Relaxed point defects in BeO (P42/mnm)

Each is one defect in a periodic cell, named by the atoms that it adds and removes. Nearby atoms may have rearranged, and its site needn't be the most stable one. Unless it was free, the lattice is the bulk crystal's, which may come from another functional.

One interstitial Na atom (Be64NaO64, charge +1), loosely relaxed in r2SCAN:
129
Lattice="0 9.2079 -5.3671 9.2079 0 -5.3671 -9.2079 0 -5.3671" pbc="T T T"
O 0.725 7.979 -14.765
Be -0.789 8.391 -14.767
Be 1.37 7.53 -13.402
O -1.472 7.799 -13.416
O 0.832 3.714 -12.09
Be -0.831 3.803 -12.09
Be 0.786 5.358 -12.062
O -0.863 5.481 -12.085
O -3.754 8.331 -12.077
O 0.856 8.31 -12.103
O 5.454 8.331 -12.089
Be -5.413 8.408 -12.067
Be -0.815 8.419 -12.09
Be 3.794 8.409 -12.099
Be 1.52 3.172 -10.785
O 3.14 3.296 -10.768
Be -3.072 7.706 -10.764
O 7.735 7.798 -10.751
O 1.446 1.497 -10.734
O -1.462 3.181 -10.741
O -3.141 6.025 -10.744
O 1.443 6.01 -10.738
Be -1.483 6.116 -10.749
Be 3.12 6.122 -10.736
O -6.052 7.697 -10.747
Be 1.496 7.702 -10.744
Be 6.088 7.707 -10.737
O -1.432 7.787 -10.739
O 3.153 7.793 -10.749
O -0.855 0.927 -9.399
Be 0.603 1.47 -9.401
O -3.752 3.736 -9.399
O 0.822 3.66 -9.398
O 5.467 3.734 -9.398
Be -5.393 3.788 -9.399
Be -0.856 3.829 -9.399
Be 3.816 3.857 -9.399
Be -3.733 5.379 -9.399
Be 0.794 5.414 -9.4
Be 5.423 5.409 -9.4
O -0.857 5.479 -9.399
O 3.76 5.517 -9.4
O -5.414 5.601 -9.398
Be -5.2 7.598 -9.4
O -3.769 8.263 -9.399
O 0.869 8.325 -9.399
O 5.448 8.337 -9.398
Be -0.792 8.419 -9.399
Be 3.788 8.416 -9.399
Na -6.86 9.192 -9.398
O -3.176 1.423 -8.057
Be -6.101 1.508 -8.055
O 1.444 1.495 -8.067
Be 6.106 3.086 -8.064
O -6.048 3.209 -8.063
O -1.461 3.183 -8.056
O -3.142 6.024 -8.053
O 1.442 6.009 -8.06
O 6.047 6.034 -8.059
Be -1.484 6.118 -8.051
Be 3.119 6.121 -8.065
Be 7.702 6.117 -8.062
O -6.052 7.699 -8.053
Be 1.496 7.701 -8.055
Be 6.088 7.706 -8.061
O -1.433 7.788 -8.058
Be -1.536 1.505 -8.035
Be 3.235 1.688 -8.035
Be -3.119 3.092 -8.049
Be 1.522 3.17 -8.012
O 3.142 3.296 -8.03
O -7.757 5.915 -8.033
Be -6.141 6.038 -7.993
Be -3.073 7.705 -8.035
O 3.153 7.792 -8.049
Be -3.793 0.789 -6.706
Be 0.811 0.797 -6.732
Be 5.418 0.789 -6.724
O -5.464 0.901 -6.693
O -0.85 0.878 -6.726
O 3.747 0.901 -6.738
O -3.742 3.724 -6.714
O 0.834 3.716 -6.709
O 5.464 3.724 -6.719
Be -5.394 3.849 -6.732
Be -0.829 3.805 -6.707
Be 3.813 3.851 -6.699
Be -3.777 5.402 -6.706
Be 0.785 5.359 -6.735
Be 5.432 5.403 -6.725
O -5.441 5.489 -6.706
O -0.865 5.482 -6.716
O 3.768 5.491 -6.726
O 0.857 8.308 -6.696
Be -0.814 8.419 -6.707
O -3.127 1.401 -5.383
O 1.451 1.418 -5.385
O 6.033 1.425 -5.373
Be -1.483 1.499 -5.371
Be 3.107 1.508 -5.378
Be 7.673 1.504 -5.398
Be -5.969 1.689 -5.394
Be -3.103 3.086 -5.367
Be 1.48 3.087 -5.371
Be 6.087 3.094 -5.383
O -1.447 3.171 -5.374
O 3.16 3.208 -5.368
O 1.453 5.915 -5.398
O -3.16 6.035 -5.374
Be 3.069 6.037 -5.437
Be -1.505 6.116 -5.369
Be 1.368 7.53 -5.394
Be -3.823 0.808 -4.034
Be 0.817 0.794 -4.031
Be 5.396 0.791 -4.032
O -0.841 0.874 -4.031
O 3.735 0.886 -4.033
O -5.316 1.272 -4.03
O 0.84 3.69 -4.032
Be -0.823 3.796 -4.034
Be 0.781 5.347 -4.033
O -0.867 5.473 -4.031
O -3.13 1.401 -2.683
O 1.451 1.418 -2.678
Be -1.486 1.5 -2.693
Be 1.48 3.088 -2.694
O -1.445 3.172 -2.692
Be 0.81 0.795 -1.331
O -0.85 0.878 -1.341

One interstitial Na atom (Be64NaO64, charge -1), loosely relaxed in r2SCAN:
129
Lattice="0 9.2079 -5.3671 9.2079 0 -5.3671 -9.2079 0 -5.3671" pbc="T T T"
O 0.761 8.277 -14.783
Be -0.855 8.39 -14.775
O 1.374 6.025 -13.42
Be 1.424 7.617 -13.393
O -1.46 7.779 -13.421
O 3.06 7.841 -13.387
O 0.835 3.726 -12.093
Be -0.822 3.813 -12.078
Be 0.793 5.402 -12.094
O -0.89 5.475 -12.067
O -3.741 8.344 -12.092
O 0.833 8.325 -12.076
O 5.432 8.302 -12.103
Be -0.814 8.413 -12.083
Be 3.772 8.434 -12.094
Be -5.396 8.377 -12.042
Be 1.47 3.142 -10.752
O 3.107 3.331 -10.783
O 1.45 6.024 -10.751
Be 3.12 6.121 -10.769
Be 6.08 7.683 -10.764
O 1.431 1.46 -10.725
O -1.454 3.167 -10.741
O -3.176 6.07 -10.723
Be -1.529 6.105 -10.723
O -6.004 7.65 -10.727
Be 1.488 7.696 -10.74
Be -3.076 7.758 -10.746
O -1.426 7.787 -10.746
O 3.148 7.799 -10.738
O -5.665 5.231 -9.451
O -3.668 8.551 -9.458
Na -6.621 9.195 -9.508
O -0.918 0.882 -9.4
Be 0.646 0.932 -9.402
O -3.795 3.559 -9.398
Be -5.384 3.698 -9.41
O 0.839 3.727 -9.4
Be -0.841 3.822 -9.4
Be 3.802 3.846 -9.399
O 5.472 3.751 -9.39
Be 0.8 5.404 -9.413
Be 5.416 5.411 -9.384
O -0.84 5.481 -9.41
O 3.756 5.519 -9.407
O 0.861 8.32 -9.392
O 5.457 8.314 -9.409
Be -0.826 8.404 -9.387
Be 3.796 8.406 -9.394
Be -4.033 5.86 -9.288
Be -4.986 7.659 -9.289
O -3.167 1.393 -8.051
O 1.449 1.436 -8.088
Be -3.139 3.103 -8.072
Be 1.481 3.126 -8.059
O -1.452 3.174 -8.053
O 1.442 6.02 -8.061
Be 3.111 6.109 -8.057
Be -5.857 6.175 -8.132
Be -3.251 7.564 -8.107
Be 1.498 7.693 -8.056
Be 6.087 7.698 -8.059
O -1.44 7.752 -8.068
Be -6.106 1.482 -8.038
Be -1.538 1.515 -8.042
O 6.092 1.464 -8.028
Be 3.231 1.709 -8.033
O -6.058 3.119 -8.033
Be 6.112 3.117 -8.04
O 3.114 3.308 -8.025
O -3.014 5.85 -7.989
O 6.032 6.035 -8.037
Be -1.467 6.083 -8.047
Be 7.7 6.1 -8.047
O 3.164 7.785 -8.041
Be -5.421 3.865 -6.763
Be -3.783 0.798 -6.705
Be 0.81 0.785 -6.729
Be 5.431 0.771 -6.743
O -5.466 0.881 -6.664
O -0.853 0.882 -6.73
O 3.76 0.907 -6.745
O -3.767 3.696 -6.699
O 0.848 3.702 -6.715
O 5.462 3.737 -6.704
Be -0.813 3.805 -6.713
Be 3.798 3.836 -6.684
Be -3.747 5.352 -6.701
Be 0.797 5.367 -6.727
Be 5.409 5.411 -6.673
O -5.419 5.511 -6.738
O -0.826 5.469 -6.699
O 3.739 5.474 -6.721
O 0.862 8.313 -6.707
Be -0.837 8.396 -6.739
O 1.433 1.393 -5.38
O 6.044 1.38 -5.392
O -3.109 1.469 -5.412
Be -1.479 1.518 -5.381
Be 3.107 1.482 -5.384
Be 7.671 1.506 -5.394
Be -5.957 1.749 -5.407
Be -3.097 3.109 -5.374
Be 1.499 3.071 -5.376
O 3.15 3.107 -5.406
Be 6.067 3.089 -5.35
O -1.427 3.192 -5.368
O -3.154 6.015 -5.357
O 1.394 5.989 -5.388
Be 3.058 5.998 -5.378
Be -1.498 6.094 -5.372
Be 1.412 7.588 -5.397
O -1.463 7.774 -5.389
Be 0.8 0.777 -4.03
Be 5.405 0.793 -4.036
Be -3.778 0.921 -4.042
O -0.856 0.876 -4.033
O 3.734 0.859 -4.025
O -5.271 1.42 -4.036
O 0.863 3.702 -4.033
Be -0.798 3.81 -4.029
Be 0.811 5.37 -4.01
O -0.876 5.47 -4.024
O 1.433 1.4 -2.681
Be -1.486 1.511 -2.688
Be 1.499 3.087 -2.688
O -1.429 3.188 -2.69
Be 0.803 0.788 -1.339
O -0.855 0.866 -1.344

One interstitial Na atom (Be64NaO64, atomic moments summing to 0.6 μB), loosely relaxed in r2SCAN:
129
Lattice="0 9.2079 -5.3671 9.2079 0 -5.3671 -9.2079 0 -5.3671" pbc="T T T"
O 0.774 8.257 -14.767
Be -0.848 8.393 -14.766
O 1.383 5.994 -13.409
Be 1.415 7.604 -13.399
O -1.454 7.776 -13.417
O 0.842 3.716 -12.086
Be -0.82 3.805 -12.083
Be 0.776 5.379 -12.065
O -0.871 5.472 -12.082
O -3.736 8.339 -12.079
O 0.866 8.325 -12.091
O 5.469 8.338 -12.088
Be -5.398 8.389 -12.056
Be -0.807 8.415 -12.086
Be 3.807 8.393 -12.109
O 3.119 3.306 -10.776
O -3.125 6.029 -10.771
O 3.168 7.784 -10.752
O 1.444 1.447 -10.712
Be -3.132 3.131 -10.725
Be 1.481 3.135 -10.744
O -1.456 3.182 -10.74
O 1.438 6.029 -10.743
Be -1.497 6.101 -10.741
Be 3.111 6.109 -10.746
O -6.031 7.674 -10.743
Be -3.068 7.719 -10.747
Be 1.504 7.701 -10.74
Be 6.091 7.702 -10.744
O -1.414 7.783 -10.743
O -0.921 0.886 -9.399
Be 0.646 0.952 -9.399
Be -5.423 3.731 -9.399
O 0.839 3.731 -9.399
O 5.472 3.749 -9.399
O -3.773 3.755 -9.399
Be -0.832 3.824 -9.399
Be 3.804 3.839 -9.399
O -5.692 5.295 -9.401
Be 0.798 5.409 -9.399
Be 5.412 5.411 -9.399
O -0.856 5.486 -9.4
O 3.752 5.51 -9.4
Be -3.923 5.586 -9.397
Be -5.024 7.573 -9.395
O 0.874 8.328 -9.398
O 5.465 8.336 -9.4
O -3.678 8.442 -9.4
Be -0.795 8.414 -9.399
Be 3.798 8.404 -9.399
Na -6.612 9.173 -9.411
O -3.191 1.439 -8.058
O 1.448 1.444 -8.087
Be -3.133 3.131 -8.073
Be 1.482 3.136 -8.054
Be 6.112 3.108 -8.055
O -1.457 3.182 -8.059
O 1.438 6.028 -8.055
O 6.035 6.038 -8.059
Be -1.495 6.101 -8.057
Be 3.111 6.107 -8.053
Be 7.697 6.099 -8.055
O -6.039 7.683 -8.056
Be -3.07 7.716 -8.052
Be 1.504 7.701 -8.057
Be 6.091 7.702 -8.055
O -1.414 7.783 -8.056
Be -1.544 1.521 -8.043
Be 3.234 1.712 -8.033
O -6.046 3.125 -8.037
O 3.118 3.304 -8.023
Be -6.159 6.016 -8.048
O -3.12 6.025 -8.024
O 3.169 7.782 -8.046
O 3.744 0.882 -6.755
Be -3.788 0.8 -6.706
Be 0.812 0.795 -6.732
Be 5.419 0.8 -6.726
O -5.464 0.881 -6.672
O -0.854 0.877 -6.734
O -3.747 3.735 -6.711
O 0.841 3.715 -6.712
O 5.461 3.736 -6.719
Be -5.408 3.842 -6.744
Be -0.82 3.804 -6.715
Be 3.799 3.84 -6.689
Be -3.787 5.404 -6.717
Be 0.775 5.378 -6.734
Be 5.419 5.405 -6.714
O -5.464 5.48 -6.725
O -0.87 5.471 -6.716
O 3.743 5.478 -6.708
O 0.866 8.324 -6.707
Be -0.808 8.416 -6.713
O -3.115 1.444 -5.402
O 1.436 1.406 -5.385
O 6.017 1.439 -5.373
Be -1.481 1.51 -5.379
Be 3.102 1.479 -5.388
Be 7.663 1.521 -5.387
Be -5.968 1.718 -5.397
Be -3.096 3.107 -5.376
Be 1.494 3.076 -5.378
O 3.162 3.125 -5.394
O -1.43 3.182 -5.373
O -3.173 6.038 -5.372
O 1.381 5.994 -5.39
Be 3.047 6.014 -5.386
Be -1.511 6.099 -5.376
Be 1.408 7.6 -5.4
O -1.453 7.776 -5.382
Be 0.809 0.787 -4.032
Be 5.394 0.801 -4.032
Be -3.781 0.877 -4.031
O -0.848 0.876 -4.032
O 3.728 0.859 -4.032
O -5.265 1.388 -4.031
O 0.86 3.704 -4.032
Be -0.808 3.798 -4.032
Be 0.782 5.358 -4.032
O -0.878 5.468 -4.032
O -3.115 1.446 -2.662
O 1.436 1.406 -2.679
Be -1.48 1.51 -2.685
Be 3.103 1.478 -2.675
Be 1.494 3.077 -2.686
O -1.43 3.182 -2.691
Be 0.812 0.796 -1.332
O -0.855 0.877 -1.33
